Relaxed structures from a DFT study of an adlayer of CH3 on Al-terminated θ-CuAl2(001)

They can include metastable forms and reference structures, such as a clean host or a free molecule. Learned potentials proposed many of the starting structures, and made any amorphous part.

A slab (Al64CCu24H3), relaxed in rev-vdW-DF2 with the first 48 atoms held:
92
Lattice="12.0884 0 0 0 12.0884 0 0 0 22.5" pbc="T T F"
Al 3.979 0.957 6
Al 10.023 0.957 6
Al 0.957 2.065 6
Al 7.001 2.065 6
Al 5.088 3.979 6
Al 11.132 3.979 6
Al 2.065 5.088 6
Al 8.11 5.088 6
Al 3.979 7.001 6
Al 10.023 7.001 6
Al 0.957 8.11 6
Al 7.001 8.11 6
Al 5.088 10.023 6
Al 11.132 10.023 6
Al 2.065 11.132 6
Al 8.11 11.132 6
Cu 0 0 7.218
Cu 6.044 0 7.218
Cu 3.022 3.022 7.218
Cu 9.066 3.022 7.218
Cu 0 6.044 7.218
Cu 6.044 6.044 7.218
Cu 3.022 9.066 7.218
Cu 9.066 9.066 7.218
Al 2.065 0.957 8.435
Al 8.11 0.957 8.435
Al 5.088 2.065 8.435
Al 11.132 2.065 8.435
Al 0.957 3.979 8.435
Al 7.001 3.979 8.435
Al 3.979 5.088 8.435
Al 10.023 5.088 8.435
Al 2.065 7.001 8.435
Al 8.11 7.001 8.435
Al 5.088 8.11 8.435
Al 11.132 8.11 8.435
Al 0.957 10.023 8.435
Al 7.001 10.023 8.435
Al 3.979 11.132 8.435
Al 10.023 11.132 8.435
Cu 0 0 9.653
Cu 6.044 0 9.653
Cu 3.022 3.022 9.653
Cu 9.066 3.022 9.653
Cu 0 6.044 9.653
Cu 6.044 6.044 9.653
Cu 3.022 9.066 9.653
Cu 9.066 9.066 9.653
Al 3.985 0.963 10.85
Al 10.006 0.959 10.819
Al 0.953 2.072 10.809
Al 6.998 2.092 10.78
Al 5.115 3.975 10.78
Al 11.146 3.964 10.803
Al 2.091 5.094 10.813
Al 3.981 6.984 10.82
Al 9.988 6.966 10.788
Al 0.945 8.118 10.819
Al 6.986 8.124 10.803
Al 5.094 10.02 10.809
Al 11.141 10.012 10.819
Al 2.083 11.149 10.811
Al 8.116 11.158 10.813
Al 8.077 5.055 10.897
Cu 6.032 0.023 12.128
Cu 3.047 3.01 12.128
Cu 9.049 3.052 12.146
Cu 0.026 6.04 12.116
Cu 6.074 6.027 12.146
Cu 3.019 9.057 12.125
Cu 9.062 9.093 12.116
Cu 12.079 12.085 12.125
Al 5.304 2.28 13.011
Al 2.087 0.918 13.104
Al 8.1 0.983 13.116
Al 11.155 2.096 13.099
Al 0.943 3.935 13.092
Al 4.003 5.08 13.115
Al 10.033 5.147 13.074
Al 2.137 6.935 13.086
Al 8.17 7.011 13.072
Al 5.119 8.133 13.1
Al 11.135 8.113 13.098
Al 0.907 9.973 13.088
Al 6.958 10.009 13.092
Al 3.94 11.153 13.104
Al 9.956 11.205 13.085
Al 7.198 4.178 13.577
C 7.364 4.348 15.563
H 8.049 5.14 15.896
H 7.717 3.39 15.981
H 6.368 4.551 15.991

A slab (Al64CCu24H3), relaxed in rev-vdW-DF2 with the first 48 atoms held:
92
Lattice="12.0884 0 0 0 12.0884 0 0 0 22.5" pbc="T T F"
Al 3.979 0.957 6
Al 10.023 0.957 6
Al 0.957 2.065 6
Al 7.001 2.065 6
Al 5.088 3.979 6
Al 11.132 3.979 6
Al 2.065 5.088 6
Al 8.11 5.088 6
Al 3.979 7.001 6
Al 10.023 7.001 6
Al 0.957 8.11 6
Al 7.001 8.11 6
Al 5.088 10.023 6
Al 11.132 10.023 6
Al 2.065 11.132 6
Al 8.11 11.132 6
Cu 0 0 7.218
Cu 6.044 0 7.218
Cu 3.022 3.022 7.218
Cu 9.066 3.022 7.218
Cu 0 6.044 7.218
Cu 6.044 6.044 7.218
Cu 3.022 9.066 7.218
Cu 9.066 9.066 7.218
Al 2.065 0.957 8.435
Al 8.11 0.957 8.435
Al 5.088 2.065 8.435
Al 11.132 2.065 8.435
Al 0.957 3.979 8.435
Al 7.001 3.979 8.435
Al 3.979 5.088 8.435
Al 10.023 5.088 8.435
Al 2.065 7.001 8.435
Al 8.11 7.001 8.435
Al 5.088 8.11 8.435
Al 11.132 8.11 8.435
Al 0.957 10.023 8.435
Al 7.001 10.023 8.435
Al 3.979 11.132 8.435
Al 10.023 11.132 8.435
Cu 0 0 9.653
Cu 6.044 0 9.653
Cu 3.022 3.022 9.653
Cu 9.066 3.022 9.653
Cu 0 6.044 9.653
Cu 6.044 6.044 9.653
Cu 3.022 9.066 9.653
Cu 9.066 9.066 9.653
Al 3.97 0.945 10.819
Al 10.017 0.953 10.809
Al 0.94 2.083 10.811
Al 6.995 2.091 10.813
Al 5.104 3.981 10.819
Al 11.126 3.985 10.85
Al 2.069 5.094 10.809
Al 8.113 5.115 10.78
Al 3.964 6.986 10.803
Al 9.996 6.998 10.78
Al 0.93 8.116 10.813
Al 5.123 9.988 10.788
Al 11.129 10.006 10.819
Al 2.077 11.141 10.819
Al 8.124 11.146 10.803
Al 7.033 8.077 10.897
Cu 6.049 0.026 12.116
Cu 3.032 3.019 12.125
Cu 9.078 3.047 12.128
Cu 12.065 6.032 12.128
Cu 6.061 6.074 12.146
Cu 9.036 9.049 12.146
Cu 2.995 9.062 12.116
Cu 0.004 12.079 12.125
Al 9.808 5.304 13.011
Al 2.116 0.906 13.088
Al 8.154 0.943 13.091
Al 5.154 2.137 13.085
Al 11.17 2.087 13.104
Al 0.935 3.94 13.104
Al 7.009 4.004 13.115
Al 3.955 5.118 13.1
Al 2.08 6.957 13.091
Al 11.106 8.1 13.116
Al 5.077 8.17 13.073
Al 0.883 9.956 13.085
Al 6.941 10.033 13.074
Al 3.976 11.135 13.098
Al 9.993 11.155 13.1
Al 7.91 7.199 13.577
C 7.742 7.367 15.562
H 6.954 8.058 15.896
H 7.533 6.374 15.993
H 8.702 7.715 15.979

A slab (Al64CCu24H3), relaxed in rev-vdW-DF2 with the first 48 atoms held:
92
Lattice="12.0884 0 0 0 12.0884 0 0 0 22.5" pbc="T T F"
Al 3.979 0.957 6
Al 10.023 0.957 6
Al 0.957 2.065 6
Al 7.001 2.065 6
Al 5.088 3.979 6
Al 11.132 3.979 6
Al 2.065 5.088 6
Al 8.11 5.088 6
Al 3.979 7.001 6
Al 10.023 7.001 6
Al 0.957 8.11 6
Al 7.001 8.11 6
Al 5.088 10.023 6
Al 11.132 10.023 6
Al 2.065 11.132 6
Al 8.11 11.132 6
Cu 0 0 7.218
Cu 6.044 0 7.218
Cu 3.022 3.022 7.218
Cu 9.066 3.022 7.218
Cu 0 6.044 7.218
Cu 6.044 6.044 7.218
Cu 3.022 9.066 7.218
Cu 9.066 9.066 7.218
Al 2.065 0.957 8.435
Al 8.11 0.957 8.435
Al 5.088 2.065 8.435
Al 11.132 2.065 8.435
Al 0.957 3.979 8.435
Al 7.001 3.979 8.435
Al 3.979 5.088 8.435
Al 10.023 5.088 8.435
Al 2.065 7.001 8.435
Al 8.11 7.001 8.435
Al 5.088 8.11 8.435
Al 11.132 8.11 8.435
Al 0.957 10.023 8.435
Al 7.001 10.023 8.435
Al 3.979 11.132 8.435
Al 10.023 11.132 8.435
Cu 0 0 9.653
Cu 6.044 0 9.653
Cu 3.022 3.022 9.653
Cu 9.066 3.022 9.653
Cu 0 6.044 9.653
Cu 6.044 6.044 9.653
Cu 3.022 9.066 9.653
Cu 9.066 9.066 9.653
Al 10.011 0.945 10.807
Al 3.964 0.952 10.826
Al 0.937 2.061 10.809
Al 7.001 2.066 10.824
Al 5.127 3.94 10.76
Al 11.127 3.959 10.809
Al 2.067 5.09 10.835
Al 8.117 5.104 10.824
Al 3.974 6.996 10.834
Al 10.018 6.986 10.825
Al 0.918 8.149 10.76
Al 7.004 8.129 10.811
Al 5.107 10.026 10.812
Al 11.132 10.022 10.825
Al 2.082 11.14 10.824
Al 8.121 11.143 10.809
Cu 6.043 0.021 12.122
Cu 2.996 3.03 12.136
Cu 9.045 3.025 12.122
Cu 0.008 6.017 12.136
Cu 6.04 6.07 12.13
Cu 3.048 9.062 12.131
Cu 9.087 9.065 12.123
Cu 0.003 12.067 12.121
Al 0.8 3.822 13.029
Al 3.975 5.096 12.991
Al 2.07 6.999 12.989
Al 5.232 8.254 13.039
Al 2.088 0.917 13.108
Al 8.137 0.93 13.105
Al 5.099 2.112 13.107
Al 6.955 3.969 13.106
Al 9.981 5.111 13.107
Al 8.148 6.981 13.109
Al 11.178 8.121 13.106
Al 0.947 9.977 13.104
Al 3.958 11.173 13.108
Al 9.995 11.161 13.105
Al 11.05 1.983 13.166
Al 7.072 10.094 13.159
C 2.999 6.025 14.725
H 2.326 5.273 15.164
H 4.008 5.888 15.166
H 2.719 7.01 15.159

A slab (Al64C4Cu24H12), relaxed in rev-vdW-DF2 with the first 48 atoms held:
104
Lattice="12.0884 0 0 0 12.0884 0 0 0 22.5" pbc="T T F"
Al 3.979 0.957 6
Al 10.023 0.957 6
Al 0.957 2.065 6
Al 7.001 2.065 6
Al 5.088 3.979 6
Al 11.132 3.979 6
Al 2.065 5.088 6
Al 8.11 5.088 6
Al 3.979 7.001 6
Al 10.023 7.001 6
Al 0.957 8.11 6
Al 7.001 8.11 6
Al 5.088 10.023 6
Al 11.132 10.023 6
Al 2.065 11.132 6
Al 8.11 11.132 6
Cu 0 0 7.218
Cu 6.044 0 7.218
Cu 3.022 3.022 7.218
Cu 9.066 3.022 7.218
Cu 0 6.044 7.218
Cu 6.044 6.044 7.218
Cu 3.022 9.066 7.218
Cu 9.066 9.066 7.218
Al 2.065 0.957 8.435
Al 8.11 0.957 8.435
Al 5.088 2.065 8.435
Al 11.132 2.065 8.435
Al 0.957 3.979 8.435
Al 7.001 3.979 8.435
Al 3.979 5.088 8.435
Al 10.023 5.088 8.435
Al 2.065 7.001 8.435
Al 8.11 7.001 8.435
Al 5.088 8.11 8.435
Al 11.132 8.11 8.435
Al 0.957 10.023 8.435
Al 7.001 10.023 8.435
Al 3.979 11.132 8.435
Al 10.023 11.132 8.435
Cu 0 0 9.653
Cu 6.044 0 9.653
Cu 3.022 3.022 9.653
Cu 9.066 3.022 9.653
Cu 0 6.044 9.653
Cu 6.044 6.044 9.653
Cu 3.022 9.066 9.653
Cu 9.066 9.066 9.653
Al 3.986 0.943 10.773
Al 10.03 0.944 10.772
Al 2.058 5.1 10.772
Al 8.102 5.101 10.773
Al 3.949 6.989 10.761
Al 9.994 6.989 10.76
Al 2.094 11.143 10.76
Al 8.139 11.143 10.761
Al 0.957 2.062 10.852
Al 7.002 2.062 10.852
Al 5.086 3.982 10.852
Al 11.131 3.983 10.852
Al 0.97 8.1 10.874
Al 7.013 8.099 10.874
Al 5.075 10.033 10.874
Al 11.119 10.032 10.874
Cu 3.022 3.02 12.132
Cu 9.066 3.024 12.132
Cu 0.004 6.05 12.142
Cu 6.044 6.05 12.143
Cu 3.022 9.068 12.146
Cu 9.067 9.064 12.146
Cu 6.044 12.082 12.143
Cu 12.084 12.082 12.142
Al 2.302 0.736 13.004
Al 8.351 0.74 13.004
Al 3.737 5.304 13.004
Al 9.787 5.308 13.004
Al 5.092 8.123 13.049
Al 11.139 8.12 13.05
Al 0.95 10.013 13.049
Al 6.996 10.009 13.049
Al 5.117 2.083 13.112
Al 11.16 2.085 13.112
Al 0.928 3.959 13.112
Al 6.97 3.959 13.111
Al 1.845 7.224 13.593
Al 7.884 7.218 13.593
Al 4.205 10.915 13.594
Al 10.244 10.908 13.593
C 1.716 7.398 15.58
C 7.759 7.393 15.58
C 4.328 10.736 15.58
C 10.371 10.734 15.58
H 6.956 8.06 15.928
H 1.107 8.247 15.924
H 10.997 9.897 15.925
H 5.134 10.074 15.929
H 7.592 6.397 16.021
H 1.282 6.475 15.998
H 2.729 7.512 15.999
H 8.715 7.777 15.971
H 3.373 10.345 15.97
H 9.36 10.599 15.997
H 4.488 11.732 16.024
H 10.786 11.665 16.001

A slab (Al64C4Cu24H12), relaxed in rev-vdW-DF2 with the first 48 atoms held:
104
Lattice="12.0884 0 0 0 12.0884 0 0 0 22.5" pbc="T T F"
Al 3.979 0.957 6
Al 10.023 0.957 6
Al 0.957 2.065 6
Al 7.001 2.065 6
Al 5.088 3.979 6
Al 11.132 3.979 6
Al 2.065 5.088 6
Al 8.11 5.088 6
Al 3.979 7.001 6
Al 10.023 7.001 6
Al 0.957 8.11 6
Al 7.001 8.11 6
Al 5.088 10.023 6
Al 11.132 10.023 6
Al 2.065 11.132 6
Al 8.11 11.132 6
Cu 0 0 7.218
Cu 6.044 0 7.218
Cu 3.022 3.022 7.218
Cu 9.066 3.022 7.218
Cu 0 6.044 7.218
Cu 6.044 6.044 7.218
Cu 3.022 9.066 7.218
Cu 9.066 9.066 7.218
Al 2.065 0.957 8.435
Al 8.11 0.957 8.435
Al 5.088 2.065 8.435
Al 11.132 2.065 8.435
Al 0.957 3.979 8.435
Al 7.001 3.979 8.435
Al 3.979 5.088 8.435
Al 10.023 5.088 8.435
Al 2.065 7.001 8.435
Al 8.11 7.001 8.435
Al 5.088 8.11 8.435
Al 11.132 8.11 8.435
Al 0.957 10.023 8.435
Al 7.001 10.023 8.435
Al 3.979 11.132 8.435
Al 10.023 11.132 8.435
Cu 0 0 9.653
Cu 6.044 0 9.653
Cu 3.022 3.022 9.653
Cu 9.066 3.022 9.653
Cu 0 6.044 9.653
Cu 6.044 6.044 9.653
Cu 3.022 9.066 9.653
Cu 9.066 9.066 9.653
Al 3.967 0.927 10.761
Al 10.009 0.964 10.772
Al 2.079 5.08 10.772
Al 8.121 5.117 10.76
Al 3.967 6.972 10.761
Al 10.01 7.008 10.772
Al 2.079 11.125 10.772
Al 8.121 11.161 10.76
Al 0.961 2.064 10.852
Al 7.011 2.053 10.874
Al 5.077 3.991 10.874
Al 11.128 3.98 10.852
Al 0.961 8.109 10.852
Al 7.011 8.097 10.874
Al 5.077 10.036 10.874
Al 11.128 10.024 10.852
Cu 0 0 12.132
Cu 6.044 0 12.146
Cu 3.028 3.024 12.143
Cu 9.06 3.02 12.143
Cu 0 6.044 12.132
Cu 6.044 6.044 12.146
Cu 3.028 9.069 12.143
Cu 9.06 9.064 12.143
Al 2.284 0.718 13.004
Al 5.099 2.071 13.049
Al 6.989 3.973 13.049
Al 9.805 5.327 13.004
Al 2.284 6.762 13.004
Al 5.099 8.116 13.049
Al 6.989 10.017 13.049
Al 9.804 11.37 13.004
Al 11.151 2.095 13.111
Al 0.938 3.95 13.112
Al 11.151 8.139 13.112
Al 0.937 9.994 13.112
Al 7.889 1.179 13.593
Al 4.2 4.865 13.593
Al 7.888 7.223 13.593
Al 4.2 10.91 13.593
C 7.714 1.302 15.58
C 4.374 4.742 15.58
C 7.712 7.345 15.58
C 4.376 10.787 15.58
H 6.946 2.009 15.928
H 5.158 4.053 15.928
H 6.936 8.043 15.928
H 5.163 10.101 15.927
H 7.468 0.306 15.983
H 8.681 1.608 16.011
H 3.413 4.411 16.009
H 4.594 5.742 15.986
H 7.476 6.346 15.983
H 8.675 7.661 16.012
H 3.417 10.452 16.01
H 4.593 11.789 15.986

A slab (Al64C4Cu24H12), relaxed in rev-vdW-DF2 with the first 48 atoms held:
104
Lattice="12.0884 0 0 0 12.0884 0 0 0 22.5" pbc="T T F"
Al 3.979 0.957 6
Al 10.023 0.957 6
Al 0.957 2.065 6
Al 7.001 2.065 6
Al 5.088 3.979 6
Al 11.132 3.979 6
Al 2.065 5.088 6
Al 8.11 5.088 6
Al 3.979 7.001 6
Al 10.023 7.001 6
Al 0.957 8.11 6
Al 7.001 8.11 6
Al 5.088 10.023 6
Al 11.132 10.023 6
Al 2.065 11.132 6
Al 8.11 11.132 6
Cu 0 0 7.218
Cu 6.044 0 7.218
Cu 3.022 3.022 7.218
Cu 9.066 3.022 7.218
Cu 0 6.044 7.218
Cu 6.044 6.044 7.218
Cu 3.022 9.066 7.218
Cu 9.066 9.066 7.218
Al 2.065 0.957 8.435
Al 8.11 0.957 8.435
Al 5.088 2.065 8.435
Al 11.132 2.065 8.435
Al 0.957 3.979 8.435
Al 7.001 3.979 8.435
Al 3.979 5.088 8.435
Al 10.023 5.088 8.435
Al 2.065 7.001 8.435
Al 8.11 7.001 8.435
Al 5.088 8.11 8.435
Al 11.132 8.11 8.435
Al 0.957 10.023 8.435
Al 7.001 10.023 8.435
Al 3.979 11.132 8.435
Al 10.023 11.132 8.435
Cu 0 0 9.653
Cu 6.044 0 9.653
Cu 3.022 3.022 9.653
Cu 9.066 3.022 9.653
Cu 0 6.044 9.653
Cu 6.044 6.044 9.653
Cu 3.022 9.066 9.653
Cu 9.066 9.066 9.653
Al 11.152 9.971 10.739
Al 3.969 0.951 10.826
Al 0.907 2.087 10.752
Al 7.006 2.085 10.802
Al 5.102 3.986 10.813
Al 2.039 5.095 10.848
Al 8.164 5.107 10.758
Al 3.966 7.01 10.835
Al 0.946 8.082 10.77
Al 7.003 8.126 10.798
Al 5.108 10.024 10.77
Al 2.066 11.133 10.841
Al 10.038 0.948 10.858
Al 11.094 3.999 10.858
Al 10.062 7.015 10.867
Al 8.096 11.096 10.865
Cu 3.026 3.041 12.127
Cu 6.029 6.084 12.125
Cu 9.052 9.01 12.144
Cu 3.023 9.077 12.125
Cu 0.003 12.057 12.111
Cu 6.06 12.077 12.144
Cu 9.138 2.999 12.163
Cu 12.016 6.005 12.197
Al 8.167 0.9 13.037
Al 0.774 3.712 13.003
Al 8.26 6.766 12.989
Al 5.292 8.36 13.005
Al 0.754 9.782 12.982
Al 10.028 11.073 13.024
Al 2.06 0.952 13.1
Al 5.178 2.162 13.076
Al 7.062 4.023 13.109
Al 3.889 5.193 13.087
Al 1.997 7.033 13.144
Al 3.946 11.187 13.095
Al 10.988 1.747 13.598
Al 10.184 4.821 13.602
Al 10.903 7.89 13.584
Al 7.227 10.225 13.583
C 10.912 1.278 15.547
C 10.218 4.603 15.59
C 10.715 8.009 15.571
C 7.41 10.337 15.57
H 11.286 0.251 15.694
H 9.68 3.692 15.886
H 9.719 7.724 15.939
H 10.899 9.055 15.869
H 8.274 10.923 15.915
H 9.898 1.33 15.971
H 11.236 4.549 16.005
H 7.502 9.319 15.981
H 6.498 10.789 15.993
H 11.557 1.958 16.125
H 9.709 5.462 16.051
H 11.463 7.378 16.076

A slab (Al64C4Cu24H12), relaxed in rev-vdW-DF2 with the first 48 atoms held:
104
Lattice="12.0884 0 0 0 12.0884 0 0 0 22.5" pbc="T T F"
Al 3.979 0.957 6
Al 10.023 0.957 6
Al 0.957 2.065 6
Al 7.001 2.065 6
Al 5.088 3.979 6
Al 11.132 3.979 6
Al 2.065 5.088 6
Al 8.11 5.088 6
Al 3.979 7.001 6
Al 10.023 7.001 6
Al 0.957 8.11 6
Al 7.001 8.11 6
Al 5.088 10.023 6
Al 11.132 10.023 6
Al 2.065 11.132 6
Al 8.11 11.132 6
Cu 0 0 7.218
Cu 6.044 0 7.218
Cu 3.022 3.022 7.218
Cu 9.066 3.022 7.218
Cu 0 6.044 7.218
Cu 6.044 6.044 7.218
Cu 3.022 9.066 7.218
Cu 9.066 9.066 7.218
Al 2.065 0.957 8.435
Al 8.11 0.957 8.435
Al 5.088 2.065 8.435
Al 11.132 2.065 8.435
Al 0.957 3.979 8.435
Al 7.001 3.979 8.435
Al 3.979 5.088 8.435
Al 10.023 5.088 8.435
Al 2.065 7.001 8.435
Al 8.11 7.001 8.435
Al 5.088 8.11 8.435
Al 11.132 8.11 8.435
Al 0.957 10.023 8.435
Al 7.001 10.023 8.435
Al 3.979 11.132 8.435
Al 10.023 11.132 8.435
Cu 0 0 9.653
Cu 6.044 0 9.653
Cu 3.022 3.022 9.653
Cu 9.066 3.022 9.653
Cu 0 6.044 9.653
Cu 6.044 6.044 9.653
Cu 3.022 9.066 9.653
Cu 9.066 9.066 9.653
Al 3.967 0.927 10.761
Al 10.009 0.964 10.772
Al 2.079 5.08 10.773
Al 8.121 5.117 10.761
Al 3.967 6.972 10.761
Al 10.01 7.008 10.772
Al 2.079 11.125 10.772
Al 8.121 11.161 10.76
Al 0.961 2.064 10.852
Al 7.011 2.053 10.874
Al 5.077 3.991 10.874
Al 11.128 3.98 10.852
Al 0.961 8.109 10.852
Al 7.011 8.097 10.874
Al 5.078 10.036 10.874
Al 11.128 10.024 10.852
Cu 0 0 12.132
Cu 6.045 0 12.146
Cu 3.028 3.024 12.143
Cu 9.06 3.021 12.143
Cu 0.001 6.044 12.132
Cu 6.044 6.044 12.146
Cu 3.029 9.069 12.143
Cu 9.061 9.064 12.142
Al 2.284 0.717 13.004
Al 5.1 2.071 13.048
Al 6.989 3.973 13.05
Al 9.806 5.327 13.004
Al 2.284 6.763 13.004
Al 5.099 8.117 13.049
Al 6.99 10.017 13.049
Al 9.805 11.37 13.004
Al 11.151 2.095 13.112
Al 0.937 3.95 13.112
Al 11.152 8.139 13.112
Al 0.938 9.995 13.112
Al 7.889 1.179 13.593
Al 4.199 4.865 13.593
Al 7.888 7.222 13.593
Al 4.202 10.911 13.593
C 7.713 1.301 15.58
C 4.375 4.745 15.58
C 7.713 7.347 15.58
C 4.381 10.789 15.58
H 6.929 1.99 15.927
H 5.121 4.016 15.929
H 6.901 8.004 15.925
H 5.194 10.133 15.925
H 7.491 0.299 15.985
H 8.673 1.631 16.01
H 3.4 4.472 16.015
H 4.654 5.735 15.978
H 7.535 6.339 15.99
H 8.658 7.721 16.006
H 3.436 10.416 16.009
H 4.559 11.797 15.989

A slab (Al64C6Cu24H18), relaxed in rev-vdW-DF2 with the first 48 atoms held:
112
Lattice="12.0884 0 0 0 12.0884 0 0 0 22.5" pbc="T T F"
Al 3.979 0.957 6
Al 10.023 0.957 6
Al 0.957 2.065 6
Al 7.001 2.065 6
Al 5.088 3.979 6
Al 11.132 3.979 6
Al 2.065 5.088 6
Al 8.11 5.088 6
Al 3.979 7.001 6
Al 10.023 7.001 6
Al 0.957 8.11 6
Al 7.001 8.11 6
Al 5.088 10.023 6
Al 11.132 10.023 6
Al 2.065 11.132 6
Al 8.11 11.132 6
Cu 0 0 7.218
Cu 6.044 0 7.218
Cu 3.022 3.022 7.218
Cu 9.066 3.022 7.218
Cu 0 6.044 7.218
Cu 6.044 6.044 7.218
Cu 3.022 9.066 7.218
Cu 9.066 9.066 7.218
Al 2.065 0.957 8.435
Al 8.11 0.957 8.435
Al 5.088 2.065 8.435
Al 11.132 2.065 8.435
Al 0.957 3.979 8.435
Al 7.001 3.979 8.435
Al 3.979 5.088 8.435
Al 10.023 5.088 8.435
Al 2.065 7.001 8.435
Al 8.11 7.001 8.435
Al 5.088 8.11 8.435
Al 11.132 8.11 8.435
Al 0.957 10.023 8.435
Al 7.001 10.023 8.435
Al 3.979 11.132 8.435
Al 10.023 11.132 8.435
Cu 0 0 9.653
Cu 6.044 0 9.653
Cu 3.022 3.022 9.653
Cu 9.066 3.022 9.653
Cu 0 6.044 9.653
Cu 6.044 6.044 9.653
Cu 3.022 9.066 9.653
Cu 9.066 9.066 9.653
Al 8.17 5.143 10.718
Al 3.969 0.935 10.787
Al 9.963 0.909 10.753
Al 0.923 2.106 10.791
Al 5.09 3.996 10.815
Al 0.982 8.056 10.821
Al 7.005 8.12 10.819
Al 5.099 10.018 10.771
Al 11.141 9.973 10.765
Al 2.075 11.123 10.815
Al 7.036 2.049 10.876
Al 11.088 4.036 10.919
Al 2.082 5.124 10.871
Al 3.955 6.995 10.883
Al 10.078 7.04 10.868
Al 8.077 11.084 10.878
Cu 9.082 3.007 12.115
Cu 3.055 3.059 12.14
Cu 5.992 6.081 12.141
Cu 2.985 9.048 12.132
Cu 9.075 9.059 12.144
Cu 0.003 12.064 12.09
Cu 12.057 6.045 12.215
Cu 6.125 12.066 12.164
Al 5.179 2.06 13.011
Al 7.092 4.029 13.038
Al 8.263 6.788 12.98
Al 5.259 8.355 13.004
Al 0.698 9.901 12.979
Al 9.888 11.309 12.996
Al 2.12 0.901 13.074
Al 11.123 2 13.077
Al 0.906 3.853 13.059
Al 4.005 11.134 13.109
Al 1.606 7.414 13.497
Al 8.02 1.157 13.567
Al 4.457 4.638 13.553
Al 10.149 4.844 13.587
Al 10.843 7.941 13.597
Al 7.224 10.195 13.564
C 2.037 7.264 15.427
C 7.758 1.561 15.514
C 4.265 4.769 15.526
C 10.343 4.508 15.551
H 3.119 7.283 15.614
C 10.544 7.995 15.575
C 7.395 10.19 15.554
H 7.732 2.642 15.726
H 10.262 3.439 15.799
H 6.826 1.118 15.896
H 3.22 4.713 15.858
H 11.311 4.872 15.929
H 4.71 5.692 15.928
H 1.617 6.362 15.896
H 9.541 7.657 15.87
H 1.595 8.143 15.922
H 10.658 9.042 15.904
H 7.426 9.14 15.889
H 8.289 10.699 15.943
H 4.806 3.915 15.964
H 6.506 10.659 16.006
H 8.593 1.128 16.09
H 9.548 5.044 16.095
H 11.284 7.388 16.117

A slab (Al64C6Cu24H18), relaxed in rev-vdW-DF2 with the first 48 atoms held:
112
Lattice="12.0884 0 0 0 12.0884 0 0 0 22.5" pbc="T T F"
Al 3.979 0.957 6
Al 10.023 0.957 6
Al 0.957 2.065 6
Al 7.001 2.065 6
Al 5.088 3.979 6
Al 11.132 3.979 6
Al 2.065 5.088 6
Al 8.11 5.088 6
Al 3.979 7.001 6
Al 10.023 7.001 6
Al 0.957 8.11 6
Al 7.001 8.11 6
Al 5.088 10.023 6
Al 11.132 10.023 6
Al 2.065 11.132 6
Al 8.11 11.132 6
Cu 0 0 7.218
Cu 6.044 0 7.218
Cu 3.022 3.022 7.218
Cu 9.066 3.022 7.218
Cu 0 6.044 7.218
Cu 6.044 6.044 7.218
Cu 3.022 9.066 7.218
Cu 9.066 9.066 7.218
Al 2.065 0.957 8.435
Al 8.11 0.957 8.435
Al 5.088 2.065 8.435
Al 11.132 2.065 8.435
Al 0.957 3.979 8.435
Al 7.001 3.979 8.435
Al 3.979 5.088 8.435
Al 10.023 5.088 8.435
Al 2.065 7.001 8.435
Al 8.11 7.001 8.435
Al 5.088 8.11 8.435
Al 11.132 8.11 8.435
Al 0.957 10.023 8.435
Al 7.001 10.023 8.435
Al 3.979 11.132 8.435
Al 10.023 11.132 8.435
Cu 0 0 9.653
Cu 6.044 0 9.653
Cu 3.022 3.022 9.653
Cu 9.066 3.022 9.653
Cu 0 6.044 9.653
Cu 6.044 6.044 9.653
Cu 3.022 9.066 9.653
Cu 9.066 9.066 9.653
Al 6.955 2.129 10.729
Al 2.084 11.165 10.748
Al 3.962 0.971 10.796
Al 11.174 3.936 10.753
Al 5.037 4.03 10.827
Al 9.987 6.955 10.778
Al 1.007 8.089 10.831
Al 6.981 8.118 10.781
Al 5.084 10.025 10.818
Al 11.171 10.009 10.783
Al 10.026 0.986 10.873
Al 1.004 2.038 10.867
Al 2.103 5.109 10.871
Al 8.065 5.054 10.896
Al 3.987 6.994 10.909
Al 8.09 11.137 10.855
Cu 3.02 3.021 12.15
Cu 9.061 3.04 12.12
Cu 0.071 6.084 12.14
Cu 3.039 9.057 12.147
Cu 9.024 9.103 12.119
Cu 6.015 12.044 12.126
Cu 12.075 0.1 12.163
Cu 6.04 6.013 12.184
Al 8.074 0.978 13.025
Al 5.303 2.146 12.99
Al 0.735 3.823 12.986
Al 11.108 8.217 13.029
Al 5.325 8.327 13.024
Al 9.969 11.197 13.025
Al 3.757 11.344 13.008
Al 10.064 5.114 13.062
Al 8.184 6.995 13.076
Al 0.955 10.15 13.067
Al 4.408 4.644 13.5
Al 1.86 1.185 13.578
Al 10.877 1.947 13.582
Al 7.262 4.105 13.582
Al 1.625 7.506 13.552
Al 7.195 10.237 13.59
C 4.036 4.815 15.44
C 10.523 1.75 15.544
C 1.848 7.344 15.516
C 1.899 1.389 15.565
C 7.573 4.265 15.553
C 7.354 10.433 15.572
H 2.962 4.764 15.664
H 9.447 1.736 15.775
H 8.642 4.29 15.812
H 2.9 7.402 15.828
H 10.969 0.824 15.94
H 2.955 1.482 15.871
H 1.355 2.264 15.949
H 4.523 3.961 15.937
H 4.445 5.738 15.874
H 1.416 6.414 15.913
H 8.003 11.257 15.903
H 1.489 0.488 16.049
H 7.104 5.176 15.956
H 1.312 8.19 15.973
H 7.747 9.495 15.998
H 6.349 10.596 15.995
H 10.972 2.597 16.09
H 7.12 3.4 16.066
